Relaxed structures: Pnnm CaCl2(010) on Pnma SnSe(100)

3 cells of CaCl2(010) on 4 of SnSe(100), with [001] along [010]; the film is strained by −0.7% and −1.0% in the plane and +1.0% along its normal. The learned potential PET-MAD placed the film on the substrate, for up to three pairs of terminations. DFT then relaxed up to 6 Å on each side of the interface, with the rest of the substrate held and the rest of the film rigid, and the same atoms of each slab alone.

The interface (18 Ca, 36 Cl, 32 Se and 32 Sn atoms), relaxed in r2SCAN+rVV10:
118
Lattice="4.1122 0 0 0 18.4323 0 0 0 56" pbc="T T F"
Sn 3.068 4.126 7.087
Sn 3.068 8.734 7.087
Sn 3.068 13.342 7.087
Sn 3.068 17.95 7.087
Se 1.012 2.27 7.392
Se 1.012 6.878 7.392
Se 1.012 11.486 7.392
Se 1.012 16.095 7.392
Se 3.067 4.575 9.789
Se 3.067 9.184 9.789
Se 3.067 13.792 9.789
Se 3.067 18.4 9.789
Sn 1.01 1.81 10.091
Sn 1.01 6.418 10.091
Sn 1.01 11.026 10.091
Sn 1.01 15.634 10.091
Sn 3.084 2.869 12.851
Sn 3.084 7.477 12.851
Sn 3.084 12.085 12.851
Sn 3.084 16.693 12.851
Se 1.028 0.089 13.186
Se 1.028 4.697 13.186
Se 1.028 9.305 13.186
Se 1.028 13.913 13.186
Se 3.084 2.393 15.576
Se 3.084 7.001 15.576
Se 3.084 11.609 15.576
Se 3.084 16.217 15.576
Sn 1.028 0.565 15.911
Sn 1.028 5.173 15.911
Sn 1.028 9.781 15.911
Sn 1.028 14.389 15.911
Sn 3.084 4.043 18.594
Sn 3.084 8.651 18.594
Sn 3.084 13.259 18.594
Sn 3.084 17.868 18.594
Se 1.028 2.216 18.929
Se 1.028 6.824 18.929
Se 1.028 11.432 18.929
Se 1.028 16.04 18.929
Se 3.084 4.519 21.319
Se 3.084 9.128 21.319
Se 3.084 13.736 21.319
Se 3.084 18.344 21.319
Sn 1.028 1.739 21.654
Sn 1.028 6.347 21.654
Sn 1.028 10.956 21.654
Sn 1.028 15.563 21.654
Sn 3.1 2.871 24.338
Sn 3.1 16.631 24.338
Sn 3.104 12.016 24.486
Se 1.044 0.058 24.559
Se 1.045 4.722 24.573
Sn 3.104 7.431 24.557
Se 1.047 9.292 24.797
Se 1.048 13.879 24.79
Se 3.103 2.369 27.074
Se 3.105 16.267 27.086
Sn 1.047 0.487 27.233
Se 3.107 11.604 27.191
Sn 1.05 4.981 27.311
Se 3.106 6.897 27.275
Sn 1.049 14.439 27.439
Sn 1.05 9.753 27.491
Cl 1.097 11.448 30.399
Cl 1.123 5.269 30.497
Cl 1.103 17.522 30.451
Ca 3.179 6.664 31.397
Ca 3.154 12.764 31.409
Ca 3.159 0.429 31.452
Cl 1.103 2.066 32.321
Cl 1.121 8.281 32.285
Cl 1.1 14.373 32.327
Cl 3.169 5.147 33.649
Cl 3.166 11.272 33.657
Cl 3.165 17.416 33.702
Ca 1.111 3.611 34.579
Ca 1.11 9.747 34.592
Ca 1.109 15.881 34.601
Cl 3.167 2.167 35.675
Cl 3.167 8.311 35.675
Cl 3.167 14.455 35.675
Cl 1.11 5.236 36.78
Cl 1.11 11.38 36.78
Cl 1.11 17.525 36.78
Ca 3.165 0.527 37.859
Ca 3.165 6.671 37.859
Ca 3.165 12.815 37.859
Cl 1.109 1.963 38.94
Cl 1.109 8.107 38.94
Cl 1.109 14.252 38.94
Cl 3.165 5.037 40.05
Cl 3.165 11.181 40.05
Cl 3.165 17.326 40.05
Ca 1.11 3.601 41.129
Ca 1.11 9.745 41.129
Ca 1.11 15.889 41.129
Cl 3.167 2.167 42.21
Cl 3.167 8.311 42.21
Cl 3.167 14.455 42.21
Cl 1.11 5.236 43.316
Cl 1.11 11.38 43.316
Cl 1.11 17.525 43.316
Ca 3.166 0.528 44.387
Ca 3.166 6.672 44.387
Ca 3.166 12.816 44.387
Cl 1.11 2.039 45.376
Cl 1.11 8.183 45.376
Cl 1.11 14.327 45.376
Cl 3.168 5.18 46.663
Cl 3.168 11.324 46.663
Cl 3.168 17.468 46.663
Ca 1.112 3.561 47.606
Ca 1.112 9.705 47.606
Ca 1.112 15.849 47.606
Cl 3.168 2.522 48.913
Cl 3.168 8.666 48.913
Cl 3.168 14.81 48.913

The strained slab of Pnnm CaCl2(010) alone (18 Ca and 36 Cl atoms), relaxed in r2SCAN+rVV10:
54
Lattice="4.1122 0 0 0 18.4323 0 0 0 32" pbc="T T F"
Cl 1.114 5.564 6.593
Cl 1.114 11.706 6.584
Cl 1.115 17.848 6.586
Ca 3.171 0.464 7.883
Ca 3.171 6.612 7.886
Ca 3.171 12.754 7.883
Cl 1.115 2.088 8.823
Cl 1.115 8.235 8.821
Cl 1.114 14.377 8.823
Cl 3.169 5.093 10.116
Cl 3.169 11.238 10.116
Cl 3.169 17.38 10.116
Ca 1.113 3.581 11.102
Ca 1.113 9.724 11.103
Ca 1.113 15.868 11.102
Cl 3.17 2.145 12.178
Cl 3.17 8.289 12.178
Cl 3.17 14.433 12.178
Cl 1.113 5.215 13.283
Cl 1.113 11.359 13.283
Cl 1.113 17.503 13.283
Ca 3.168 0.505 14.362
Ca 3.168 6.649 14.362
Ca 3.168 12.793 14.362
Cl 1.112 1.942 15.442
Cl 1.112 8.086 15.442
Cl 1.112 14.23 15.442
Cl 3.168 5.016 16.553
Cl 3.168 11.16 16.553
Cl 3.168 17.304 16.553
Ca 1.113 3.579 17.631
Ca 1.113 9.723 17.631
Ca 1.113 15.867 17.631
Cl 3.17 2.145 18.713
Cl 3.17 8.289 18.713
Cl 3.17 14.433 18.713
Cl 1.113 5.215 19.818
Cl 1.113 11.359 19.818
Cl 1.113 17.503 19.818
Ca 3.169 0.507 20.89
Ca 3.169 6.651 20.89
Ca 3.169 12.795 20.89
Cl 1.113 2.018 21.879
Cl 1.113 8.162 21.879
Cl 1.113 14.306 21.879
Cl 3.171 5.158 23.166
Cl 3.171 11.302 23.166
Cl 3.171 17.447 23.166
Ca 1.115 3.54 24.109
Ca 1.115 9.684 24.109
Ca 1.115 15.828 24.109
Cl 3.171 2.5 25.416
Cl 3.171 8.644 25.416
Cl 3.171 14.789 25.416
